Relaxed crystal structures

Fe2GeSi (P4/mmm), relaxed in r2SCAN+rVV10:
{"group": "P4/mmm", "cell": {"a": 2.783, "c": 5.596}, "sites": [["Fe", "2g", 0, 0, 0.2591], ["Ge", "1c", 0.5, 0.5, 0], ["Si", "1d", 0.5, 0.5, 0.5]]}

Ni3CuBe2 (P4/mmm), relaxed in r2SCAN+rVV10:
{"group": "P4/mmm", "cell": {"a": 2.561, "c": 8.524}, "sites": [["Ni", "1a", 0, 0, 0], ["Ni", "2g", 0, 0, 0.303], ["Cu", "1d", 0.5, 0.5, 0.5], ["Be", "2h", 0.5, 0.5, 0.1551]]}

NiRhGe (Pnma), relaxed in r2SCAN+rVV10:
{"group": "Pnma", "cell": {"a": 5.691, "b": 3.734, "c": 7.154}, "sites": [["Ni", "4c", 0.1455, 0.25, 0.0577], ["Rh", "4c", 0.0404, 0.25, 0.6836], ["Ge", "4c", 0.2454, 0.25, 0.3753]]}

ScIrSi (Pnma), relaxed in r2SCAN+rVV10:
{"group": "Pnma", "cell": {"a": 6.45, "b": 4.048, "c": 7.259}, "sites": [["Sc", "4c", 0.0101, 0.25, 0.1865], ["Ir", "4c", 0.1602, 0.25, 0.56], ["Si", "4c", 0.2898, 0.25, 0.8795]]}
